Relaxed structures from a DFT study of the gas-phase reaction Ru(C2H5)Cp(CO)2 + Si(NH2)4 → Ru(NHSi(NH2)3)Cp(CO)2 + C2H6; second reactant: a molecular model of an amino group, surface modeled: silicon nitride

They can include metastable forms and fragments. Learned potentials proposed many of the starting structures.

A free molecule (7 C, 12 H, 4 N, 2 O, 1 Ru and 1 Si atoms, singlet), relaxed in ωB97X-D3(BJ):
27
pbc="F F F"
Ru -0.172 0.963 1.064
C 2.023 1.022 1.581
H 2.71 1.804 1.261
C 1.769 -0.197 0.904
H 2.152 -0.475 -0.077
C 0.82 -0.953 1.65
H 0.413 -1.925 1.376
C 0.505 -0.197 2.833
H -0.175 -0.505 3.627
C 1.233 1.021 2.789
H 1.221 1.803 3.548
C -0.552 2.792 0.94
O -0.757 3.917 0.885
C -1.99 0.558 1.216
O -3.099 0.296 1.319
N -0.411 0.815 -0.99
H 0.003 1.582 -1.499
Si -0.481 -0.641 -1.852
N 0.856 -1.731 -2.007
H 1.058 -2.453 -1.337
H 1.623 -1.552 -2.635
N -1.619 -1.656 -1.02
H -2.511 -1.257 -0.764
H -1.757 -2.583 -1.396
N -0.737 -0.162 -3.494
H -1.396 0.573 -3.695
H -0.728 -0.858 -4.224
